Relaxed structures: I4/mcm Pt3Ge(211) on Pm-3m ErMg(110)

2 cells of Pt3Ge(211) on 5 of ErMg(110), with [1-31] along [1-1-2]; the film is strained by +0.8% and −4.4% in the plane and +3.9% along its normal. The learned potential PET-MAD placed the film on the substrate, for up to three pairs of terminations. DFT then relaxed up to 6 Å on each side of the interface, with the rest of the substrate held and the rest of the film rigid, and the same atoms of each slab alone.

The interface (25 Er, 20 Ge, 25 Mg and 60 Pt atoms), relaxed in r2SCAN+rVV10:
130
Lattice="-7.497 5.3012 0 -3.7485 -10.6024 0 0 0 38.4" pbc="T T F"
Mg -5.624 -7.962 7.283
Mg -9.373 -2.66 7.283
Mg -5.624 -2.66 7.283
Mg -1.876 -2.66 7.283
Mg -5.624 2.641 7.283
Er -7.498 -5.312 7.437
Er -3.749 -5.312 7.437
Er -7.498 -0.011 7.437
Er -3.749 -0.011 7.437
Er -7.498 5.29 7.437
Er -3.754 -7.954 9.972
Er -7.502 -2.652 9.972
Er -3.754 -2.652 9.972
Er -7.502 2.649 9.972
Er -3.753 2.649 9.972
Mg -9.371 -5.301 10.056
Mg -5.622 -5.301 10.056
Mg -1.874 -5.301 10.056
Mg -5.623 0 10.056
Mg -1.874 0 10.056
Mg -5.623 -7.952 12.706
Er -7.497 -5.301 12.706
Er -3.748 -5.301 12.706
Mg -9.371 -2.651 12.706
Mg -5.623 -2.651 12.706
Mg -1.874 -2.651 12.706
Er -7.497 0 12.706
Er -3.748 0 12.706
Er 0 0 12.706
Mg -5.623 2.651 12.706
Er -7.376 -7.86 15.187
Er -7.554 -2.641 15.236
Er -3.817 -7.97 15.312
Mg -5.608 -5.227 15.31
Er -3.767 -2.67 15.282
Er -7.527 2.639 15.331
Mg -9.398 -5.304 15.354
Mg -1.911 -5.314 15.535
Mg -5.563 0.004 15.604
Mg -1.938 -0.049 15.661
Mg -5.208 2.409 17.689
Mg -5.869 -2.393 17.827
Mg -9.409 -2.646 17.929
Er -7.484 -5.289 17.98
Mg -2.011 -2.814 17.994
Er -4.041 -5.322 18.242
Er -7.142 4.74 18.362
Mg -5.675 -8.06 18.489
Er -7.572 0.2 18.504
Er -3.494 -0.338 18.946
Pt -4.342 -2.976 19.765
Pt -9.111 -4.149 20.01
Pt -3.133 -7.135 20.143
Pt -8.42 -6.763 20.058
Ge -5.464 1.468 20.069
Pt -2.259 -4.468 20.185
Pt -4.401 -9.613 20.254
Ge -6.661 -3.791 20.443
Pt -1.295 -1.758 20.351
Pt -6.204 -1.181 20.415
Pt -5.737 -6.104 20.526
Pt -3.182 1.74 20.862
Ge -8.602 -1.126 21.388
Pt -7.386 1.177 21.387
Ge -6.668 4.546 21.477
Pt -3.695 -0.924 21.656
Ge -4.521 -7.848 22.18
Ge -2.526 -3.049 22.365
Pt -7.798 -5.536 22.501
Pt -7.228 -2.852 22.636
Pt -5.281 2.453 22.642
Pt -3.775 -5.231 22.668
Pt -1.605 0.344 22.786
Pt -5.939 -0.293 23.094
Pt -9.86 -2.215 23.267
Pt -7.929 3.171 23.252
Pt -6.469 -7.731 23.624
Pt -4.599 -2.657 23.643
Pt -10.315 -4.907 23.684
Pt -8.6 0.36 23.695
Ge -5.89 -4.825 23.874
Ge -3.799 0.573 23.933
Ge -8.986 -6.765 24.715
Ge -7.135 -1.555 24.88
Pt -4.321 -6.691 25.023
Pt -2.449 -1.381 24.994
Pt -8.343 -3.758 25.105
Pt -6.485 1.601 25.128
Pt -4.963 -9.399 25.351
Pt -3.088 -4.098 25.351
Pt -6.954 -6.032 25.806
Pt -5.08 -0.731 25.806
Pt -9.175 -1.102 26.023
Pt -7.301 4.199 26.023
Pt -5.748 -3.426 26.076
Pt -3.874 1.875 26.076
Ge -10.373 -3.33 26.396
Ge -8.499 1.972 26.396
Ge -4.238 -5.426 27.183
Ge -2.364 -0.125 27.183
Pt -5.525 -7.619 27.516
Pt -8.941 -5.268 27.546
Pt -3.651 -2.318 27.516
Pt -7.066 0.033 27.546
Pt -7.792 -2.709 27.834
Pt -5.918 2.592 27.834
Pt -4.059 -9.897 28.203
Pt -2.185 -4.596 28.203
Pt -6.266 -4.951 28.395
Pt -4.391 0.35 28.395
Pt -2.906 -7.259 28.478
Pt -1.032 -1.957 28.478
Ge -7.563 -7.227 28.81
Ge -5.689 -1.926 28.81
Ge -8.766 -3.98 29.857
Pt -4.247 -3.835 29.877
Ge -6.892 1.321 29.857
Pt -2.373 1.467 29.877
Pt -8.311 -0.93 30.014
Pt -6.437 4.372 30.014
Pt -4.926 -6.581 30.237
Pt -3.052 -1.279 30.237
Pt -3.493 -8.835 30.672
Pt -1.619 -3.534 30.672
Pt -6.697 -3.102 30.744
Pt -4.823 2.199 30.744
Pt -7.496 -5.861 30.785
Pt -5.622 -0.56 30.785
Ge -2.915 -5.628 31.058
Ge -1.041 -0.327 31.058

The strained slab of I4/mcm Pt3Ge(211) alone (20 Ge and 60 Pt atoms), relaxed in r2SCAN+rVV10:
80
Lattice="-7.497 5.3012 0 -3.7485 -10.6024 0 0 0 24" pbc="T T F"
Ge -7.144 -4.479 6.539
Ge -5.27 0.822 6.539
Pt -4.46 -9.519 6.803
Pt -2.586 -4.217 6.803
Pt -3.41 -7.012 6.893
Pt -8.42 -6.561 6.926
Pt -1.535 -1.711 6.893
Pt -6.546 -1.259 6.926
Pt -5.128 -3.528 7.361
Pt -3.254 1.773 7.361
Pt -9.27 -3.897 7.569
Pt -7.396 1.404 7.569
Ge -8.794 -0.825 7.673
Ge -6.92 4.476 7.673
Pt -5.822 -6.261 7.766
Pt -3.948 -0.96 7.766
Ge -4.33 -8.233 8.856
Ge -2.456 -2.931 8.855
Pt -7.168 -2.882 9.072
Pt -5.294 2.419 9.072
Pt -3.743 -5.189 9.192
Pt -1.869 0.112 9.192
Pt -7.908 -5.534 9.421
Pt -6.033 -0.233 9.42
Pt -9.704 -2.102 9.745
Pt -7.83 3.2 9.745
Pt -6.423 -7.825 10.052
Pt -10.471 -4.843 10.058
Pt -4.548 -2.524 10.052
Pt -8.597 0.458 10.058
Ge -5.803 -4.748 10.363
Ge -3.929 0.554 10.363
Ge -9.023 -6.86 11.228
Ge -7.149 -1.559 11.228
Pt -4.308 -6.697 11.484
Pt -2.434 -1.396 11.484
Pt -8.375 -3.76 11.568
Pt -6.501 1.541 11.568
Pt -4.969 -9.387 11.781
Pt -3.094 -4.086 11.781
Pt -6.96 -6.02 12.236
Pt -5.086 -0.719 12.236
Pt -5.754 -3.414 12.506
Pt -9.181 -1.09 12.453
Pt -3.88 1.887 12.506
Pt -7.307 4.211 12.453
Ge -10.379 -3.318 12.826
Ge -8.505 1.984 12.826
Ge -4.244 -5.414 13.613
Ge -2.37 -0.113 13.613
Pt -5.531 -7.608 13.946
Pt -3.657 -2.306 13.946
Pt -8.947 -5.256 13.975
Pt -7.072 0.045 13.975
Pt -7.798 -2.697 14.264
Pt -5.924 2.604 14.264
Pt -4.065 -9.886 14.633
Pt -2.191 -4.584 14.633
Pt -6.272 -4.939 14.824
Pt -4.397 0.362 14.824
Pt -2.912 -7.247 14.908
Pt -1.038 -1.945 14.908
Ge -7.569 -7.215 15.24
Ge -5.695 -1.914 15.24
Ge -8.772 -3.969 16.287
Pt -4.253 -3.823 16.307
Ge -6.898 1.333 16.287
Pt -2.379 1.478 16.307
Pt -8.317 -0.918 16.444
Pt -6.443 4.383 16.444
Pt -4.932 -6.569 16.667
Pt -3.058 -1.268 16.667
Pt -3.499 -8.824 17.102
Pt -1.625 -3.522 17.102
Pt -7.502 -5.849 17.215
Pt -6.703 -3.09 17.174
Pt -5.628 -0.548 17.215
Pt -4.829 2.211 17.174
Ge -2.921 -5.616 17.488
Ge -1.047 -0.315 17.488
